Relaxed point defects in BaSr3Mn2Ti2O12 (Pmmm)

Each is one defect in a periodic cell, named by the atoms that it adds and removes. Nearby atoms may have rearranged, and its site needn't be the most stable one. Unless it was free, the lattice is the bulk crystal's, which may come from another functional.

One O vacancy (Ba4Mn8O47Sr12Ti8), relaxed in r2SCAN:
79
Lattice="0 10.9339 0 -5.4729 -5.467 -7.7626 -21.8917 -10.9339 -15.5252" pbc="T T T"
O -26.014 -15.067 -21.485
O -26.014 -6.801 -21.485
O -26.007 -12.263 -21.377
O -26.007 -9.605 -21.377
Ba -21.892 -13.656 -19.402
Sr -24.633 -10.934 -19.422
Ba -21.892 -8.211 -19.402
O -21.892 -5.467 -19.404
Mn -21.892 -10.934 -17.513
Mn -21.892 -5.467 -17.453
Ti -19.149 -8.198 -17.437
O -20.534 -6.796 -17.435
O -20.534 -4.138 -17.435
Ti -19.149 -2.736 -17.437
O -20.541 -9.6 -17.328
O -20.541 -1.334 -17.328
Sr -19.06 -10.934 -15.525
O -19.129 -8.18 -15.525
Sr -19.132 -5.467 -15.525
O -19.129 -2.753 -15.525
Ti -19.149 -8.198 -13.613
O -17.785 -6.809 -13.631
O -15.052 -6.809 -13.631
Mn -16.419 -5.467 -13.617
O -17.785 -4.125 -13.631
O -15.052 -4.125 -13.631
Ti -19.149 -2.736 -13.613
O -17.775 -1.331 -13.61
O -15.063 -1.331 -13.61
Mn -16.419 0 -13.592
O -17.775 1.331 -13.61
O -15.063 1.331 -13.61
O -16.419 -5.467 -11.767
Sr -13.677 -5.467 -11.66
O -13.682 -8.2 -11.644
O -13.682 -2.733 -11.644
Sr -13.687 0 -11.628
O -10.946 0 -11.52
O -12.302 -6.798 -9.678
O -9.59 -6.798 -9.678
Mn -10.946 -5.467 -9.695
O -12.302 -4.136 -9.678
O -9.59 -4.136 -9.678
Ti -8.215 -2.731 -9.674
O -12.312 -1.342 -9.657
O -9.58 -1.342 -9.657
Mn -10.946 0 -9.671
O -12.312 1.342 -9.657
O -9.58 1.342 -9.657
Ti -8.215 2.731 -9.674
O -10.946 -5.467 -7.763
Sr -8.305 -5.467 -7.762
Sr -10.946 -2.709 -7.762
O -8.235 -2.713 -7.762
O -10.946 0 -7.762
Sr -8.232 0 -7.762
Sr -10.946 2.709 -7.762
O -8.235 2.713 -7.762
O -6.824 -4.133 -5.96
O -6.824 4.133 -5.96
Ti -8.215 -2.731 -5.851
O -6.831 -1.329 -5.852
O -6.831 1.329 -5.852
Ti -8.215 2.731 -5.851
Mn -5.473 0 -5.834
Mn -5.473 5.467 -5.775
O -2.736 -2.733 -3.881
O -5.473 0 -3.884
Ba -5.473 2.744 -3.885
O -2.736 2.733 -3.881
Sr -2.732 5.467 -3.865
Ba -5.473 8.19 -3.885
O -1.358 4.138 -1.91
O -1.358 6.796 -1.91
O -1.351 1.334 -1.803
O -1.351 9.6 -1.803
Sr 0 2.831 0
O 0 5.467 0
Sr 0 8.103 0
